Relaxed surfaces of Ru5Si3 (Pbam)

Miller indices refer to the conventional cell with roughly a = 5.2 Å, b = 9.8 Å, c = 4.0 Å. A slab's termination, or an adsorbate's site, needn't be the most stable one. Unless it was free, the lattice is the bulk crystal's, which may come from another functional.

A (041) slab (50 Ru and 30 Si atoms), relaxed in r2SCAN:
80
Lattice="5.2343 0 0 0 18.8158 0 0 0 23.1637" pbc="T T F"
Ru 0.604 8.259 7.303
Ru 2.013 17.667 7.303
Ru 3.401 1.107 7.443
Si 1.919 3.531 7.375
Si 0.092 5.928 7.376
Ru 4.45 10.515 7.443
Si 0.698 12.939 7.375
Si 2.525 15.336 7.376
Ru 4.366 3.704 7.51
Ru 2.671 6.037 7.458
Ru 3.486 13.112 7.51
Ru 5.18 15.445 7.458
Ru 0.804 1.356 7.596
Si 3.064 8.471 7.565
Ru 1.813 10.764 7.596
Si 4.788 17.878 7.565
Ru 4.44 7.11 9.324
Ru 3.412 16.518 9.324
Si 1.883 0.146 9.434
Si 0.032 2.598 9.446
Ru 0.967 4.835 9.357
Si 0.734 9.554 9.434
Si 2.585 12.006 9.446
Ru 1.65 14.243 9.357
Ru 2.618 2.53 9.503
Si 3.42 4.922 9.503
Ru 5.233 11.938 9.503
Si 4.432 14.329 9.503
Ru 1.817 7.407 9.636
Ru 0.8 16.815 9.636
Ru 4.349 0.296 9.655
Ru 3.502 9.704 9.655
Ru 4.423 3.696 11.347
Ru 3.428 13.104 11.347
Si 0.648 6.105 11.435
Si 1.969 15.513 11.435
Ru 0.847 1.395 11.46
Ru 1.77 10.803 11.46
Ru 0 8.519 11.582
Si 2.617 8.519 11.582
Si 0 17.927 11.582
Ru 2.617 17.927 11.582
Si 3.266 1.526 11.729
Ru 3.464 6.235 11.704
Si 4.586 10.934 11.729
Ru 4.388 15.643 11.704
Ru 1.806 3.934 11.817
Ru 0.811 13.342 11.817
Ru 4.434 0.224 13.528
Ru 1.732 7.334 13.508
Ru 3.417 9.632 13.528
Ru 0.885 16.742 13.508
Si 0.803 2.709 13.661
Si 2.649 5.033 13.718
Ru 0.001 5.1 13.66
Si 4.501 7.485 13.73
Si 1.815 12.117 13.661
Si 5.202 14.441 13.718
Ru 2.616 14.508 13.66
Si 3.351 16.893 13.73
Ru 1.823 0.521 13.84
Ru 3.584 2.795 13.806
Ru 0.795 9.929 13.84
Ru 4.267 12.203 13.806
Ru 3.421 6.275 15.568
Si 2.17 8.568 15.598
Ru 4.431 15.683 15.568
Si 0.447 17.976 15.598
Ru 0.054 1.594 15.706
Ru 1.748 3.927 15.654
Ru 0.784 6.524 15.72
Ru 2.563 11.002 15.706
Ru 0.869 13.335 15.654
Ru 1.833 15.932 15.72
Si 2.709 1.703 15.788
Si 4.536 4.099 15.789
Si 5.143 11.111 15.788
Si 3.315 13.507 15.789
Ru 4.631 8.779 15.861
Ru 3.221 18.187 15.861

A (201) slab (50 Ru and 30 Si atoms), relaxed in r2SCAN:
80
Lattice="9.5905 0 0 0 9.7836 0 0 0 24.5771" pbc="T T F"
Si 3.133 6.563 7.236
Si 7.929 8.113 7.236
Ru 5.572 7.07 7.399
Ru 0.776 7.605 7.399
Ru 8.418 5.66 7.618
Ru 3.623 9.015 7.618
Si 6.247 4.917 8.052
Ru 1.428 4.974 8.057
Ru 6.223 9.702 8.057
Si 1.452 9.758 8.052
Ru 8.83 0.829 8.194
Ru 4.034 4.063 8.194
Si 4.323 1.618 8.421
Si 9.119 3.273 8.421
Ru 1.865 2.269 8.512
Ru 6.66 2.623 8.512
Ru 2.497 7.218 9.409
Ru 7.293 7.458 9.409
Si 0.096 6.286 9.563
Si 4.891 8.39 9.563
Ru 5.093 6.004 9.89
Ru 0.297 8.672 9.89
Si 2.902 4.979 10.098
Si 7.698 9.697 10.098
Ru 2.901 0.035 10.177
Ru 7.696 4.856 10.177
Ru 5.568 1.057 10.464
Ru 0.773 3.835 10.464
Si 0.857 1.349 10.627
Si 5.652 3.543 10.627
Ru 8.167 2.187 10.657
Ru 3.372 2.705 10.657
Ru 8.621 7.1 11.666
Ru 3.825 7.575 11.666
Ru 1.615 6.074 11.895
Si 6.419 6.087 11.926
Si 1.624 8.588 11.926
Ru 6.41 8.602 11.895
Si 4.285 0 12.289
Ru 9.08 0 12.289
Ru 4.285 4.892 12.289
Si 9.08 4.892 12.289
Ru 2.16 1.182 12.682
Si 6.947 1.195 12.651
Si 2.152 3.696 12.651
Ru 6.955 3.71 12.682
Ru 4.745 2.208 12.911
Ru 9.54 2.684 12.911
Ru 5.198 7.079 13.92
Ru 0.403 7.597 13.92
Si 2.918 6.241 13.95
Si 7.714 8.435 13.95
Ru 7.798 5.949 14.113
Ru 3.003 8.727 14.113
Ru 0.875 4.927 14.4
Ru 5.67 9.748 14.4
Si 0.873 0.087 14.479
Si 5.668 4.805 14.479
Ru 8.273 1.112 14.687
Ru 3.478 3.78 14.687
Si 3.68 1.394 15.014
Si 8.475 3.498 15.014
Ru 1.278 2.326 15.168
Ru 6.073 2.566 15.168
Ru 1.91 7.16 16.065
Ru 6.705 7.515 16.065
Si 9.042 6.51 16.156
Si 4.247 8.165 16.156
Ru 4.536 5.72 16.384
Ru 9.331 8.955 16.384
Si 7.119 0.025 16.525
Ru 2.348 0.082 16.52
Ru 7.143 4.81 16.52
Si 2.324 4.866 16.525
Ru 4.947 0.768 16.959
Ru 0.152 4.124 16.959
Ru 7.794 2.179 17.178
Ru 2.999 2.713 17.178
Si 0.642 1.671 17.341
Si 5.437 3.221 17.341

A (001) slab (30 Ru and 18 Si atoms), relaxed in r2SCAN with the first 16 atoms held:
48
Lattice="5.2343 0 0 0 9.7836 0 0 0 24.4651" pbc="T T F"
Ru 0 0 11.228
Si 2.617 0 11.228
Ru 3.444 2.22 11.228
Ru 0.826 2.672 11.228
Si 0 4.892 11.228
Ru 2.617 4.892 11.228
Ru 4.408 7.111 11.228
Ru 1.791 7.564 11.228
Ru 1.752 1.07 13.237
Si 4.553 1.334 13.237
Si 1.936 3.558 13.237
Ru 4.369 3.822 13.237
Ru 0.866 5.962 13.237
Si 3.299 6.226 13.237
Si 0.682 8.45 13.237
Ru 3.483 8.714 13.237
Si 2.617 0 7.093
Si 0 4.892 7.093
Ru 0 0 7.284
Ru 3.424 2.248 7.319
Ru 0.807 2.644 7.319
Ru 2.617 4.892 7.284
Ru 4.427 7.14 7.319
Ru 1.81 7.536 7.319
Ru 1.771 1.073 9.201
Si 4.559 1.299 9.244
Si 1.942 3.592 9.244
Ru 4.388 3.819 9.201
Ru 0.846 5.965 9.201
Si 3.292 6.191 9.244
Si 0.675 8.484 9.244
Ru 3.463 8.711 9.201
Ru 3.419 2.231 15.204
Ru 0.802 2.66 15.204
Ru 4.432 7.123 15.204
Ru 1.815 7.552 15.204
Ru 0 0 15.264
Si 2.617 0 15.33
Si 0 4.892 15.33
Ru 2.617 4.892 15.264
Si 4.37 1.163 17.209
Si 1.753 3.729 17.209
Si 3.481 6.054 17.209
Si 0.864 8.621 17.209
Ru 1.747 1.198 17.262
Ru 4.364 3.694 17.262
Ru 0.871 6.09 17.262
Ru 3.488 8.586 17.262

A (010) slab (20 Ru and 12 Si atoms), relaxed in r2SCAN with the first 16 atoms held:
32
Lattice="4.018 0 0 0 5.2343 0 0 0 32.9173" pbc="T T F"
Ru 2.009 1.752 12.102
Si 2.009 4.553 12.366
Ru 0 3.444 13.251
Ru 0 0.826 13.704
Si 2.009 1.936 14.59
Ru 2.009 4.369 14.854
Si 0 0 15.924
Ru 0 2.617 15.924
Ru 2.009 0.866 16.994
Si 2.009 3.299 17.258
Ru 0 4.408 18.143
Ru 0 1.791 18.596
Si 2.009 0.682 19.481
Ru 2.009 3.483 19.745
Ru 0 0 20.815
Si 0 2.617 20.815
Ru 2.009 0.302 7.554
Si 2.009 2.868 7.629
Ru 0 4.367 8.371
Ru 0 1.848 8.73
Si 2.009 0.832 9.829
Ru 2.009 3.513 9.983
Ru 0 5.227 10.947
Si 0 2.583 11.021
Ru 2.009 1.766 21.904
Si 2.009 4.597 22.26
Ru 0 3.429 23.044
Ru 0 0.795 23.47
Si 2.009 2.023 24.329
Ru 2.009 4.405 24.768
Ru 0 2.502 25.596
Si 0 5.179 25.685

A (110) slab (30 Ru and 18 Si atoms), relaxed in r2SCAN with the first 16 atoms held:
48
Lattice="4.018 0 0 0 11.0958 0 0 0 27.5069" pbc="T T F"
Si 2.009 0.245 11.825
Ru 2.009 8.717 12.016
Ru 0 2.137 12.524
Si 2.009 6.436 13.027
Si 2.009 3.441 13.084
Ru 0 4.938 13.056
Ru 0 10.486 13.056
Ru 0 7.74 13.587
Ru 2.009 1.16 14.095
Si 2.009 9.632 14.286
Ru 0 2.972 15.045
Ru 2.009 4.821 15.105
Si 0 0.625 15.363
Si 0 6.173 15.363
Ru 2.009 7.525 15.622
Ru 0 9.374 15.682
Si 2.009 8.927 7.402
Ru 2.009 6.529 7.567
Ru 0 10.718 7.903
Si 2.009 1.052 8.44
Ru 0 2.524 8.532
Si 2.009 4.084 8.456
Ru 0 8.115 8.589
Ru 0 5.3 8.913
Ru 2.009 9.933 9.541
Si 2.009 7.219 9.768
Ru 0 0.534 10.396
Ru 2.009 2.351 10.504
Si 0 3.721 10.747
Si 0 9.276 10.802
Ru 2.009 5.04 10.986
Ru 0 6.896 11.06
Si 2.009 2.717 16.457
Ru 2.009 0.044 16.603
Ru 0 4.589 17.175
Ru 0 1.811 17.603
Si 2.009 5.789 17.648
Ru 0 7.425 17.621
Si 2.009 8.905 17.692
Ru 0 10.222 18.209
Ru 2.009 3.422 18.803
Si 2.009 0.872 18.852
Ru 0 5.609 19.583
Ru 2.009 7.111 19.623
Si 0 3.226 19.887
Si 0 8.502 20.006
Ru 2.009 9.878 20.07
Ru 0 0.871 20.222

A (031) slab (50 Ru and 30 Si atoms), relaxed in r2SCAN with the first 29 atoms held:
80
Lattice="5.2343 0 0 0 15.5249 0 0 0 27.0587" pbc="T T F"
Si 0 15.488 11.443
Ru 2.617 15.488 11.443
Si 1.936 13.087 11.674
Ru 3.444 10.684 11.901
Ru 4.369 13.254 11.879
Ru 1.752 8.4 12.274
Ru 0.826 10.969 12.252
Si 4.553 8.566 12.479
Ru 0 6.166 12.71
Si 2.617 6.166 12.71
Si 0.682 3.765 12.94
Ru 3.483 3.931 13.145
Ru 4.408 1.362 13.167
Ru 1.791 1.647 13.518
Ru 0.866 14.602 13.54
Si 3.299 14.769 13.745
Si 0 12.368 13.976
Ru 2.617 12.368 13.976
Si 1.936 9.968 14.206
Ru 3.444 7.564 14.433
Ru 4.369 10.134 14.411
Ru 1.752 5.28 14.806
Ru 0.826 7.85 14.784
Si 4.553 5.446 15.011
Ru 0 3.046 15.242
Si 2.617 3.046 15.242
Si 0.682 0.645 15.472
Ru 3.483 0.812 15.677
Ru 4.408 13.767 15.699
Ru 2.047 14.795 7.421
Si 4.662 14.65 7.538
Si 2.548 12.461 7.648
Ru 0.056 12.378 7.698
Si 0.776 9.931 7.955
Ru 3.539 10.218 8.068
Ru 4.456 7.598 8.324
Ru 0.652 5.34 8.495
Ru 1.845 7.838 8.47
Si 3.106 5.562 8.728
Si 0.049 3.064 8.875
Ru 2.667 3.133 8.98
Ru 4.336 0.815 9.174
Si 1.871 0.753 9.254
Ru 3.462 13.719 9.467
Ru 0.83 14.084 9.706
Ru 1.722 11.523 9.761
Si 4.528 11.62 9.921
Si 2.628 9.325 10.139
Ru 0.009 9.256 10.186
Si 0.704 6.856 10.428
Ru 3.489 7.068 10.635
Ru 4.414 4.475 10.651
Ru 0.846 2.178 10.967
Ru 1.797 4.771 10.955
Si 3.288 2.376 11.23
Ru 0.861 11.457 16.043
Ru 1.789 14.068 16.089
Si 3.318 11.682 16.257
Si 5.228 9.192 16.537
Ru 2.62 9.275 16.496
Si 1.851 6.899 16.783
Ru 4.306 7.005 16.942
Ru 3.433 4.417 17.006
Ru 1.722 2.125 17.292
Ru 0.804 4.772 17.27
Si 4.486 2.304 17.479
Ru 5.23 15.456 17.805
Si 0.491 13.004 17.933
Si 2.671 15.437 17.879
Ru 4.449 10.668 18.211
Ru 3.315 13.168 18.215
Ru 1.834 10.982 18.343
Ru 0.905 8.39 18.625
Si 3.362 8.561 18.731
Ru 2.604 6.102 18.977
Si 5.169 6.238 19.073
Si 2.177 3.732 19.155
Ru 4.687 3.929 19.419
Ru 3.297 1.555 19.468
Ru 0.704 1.772 19.575
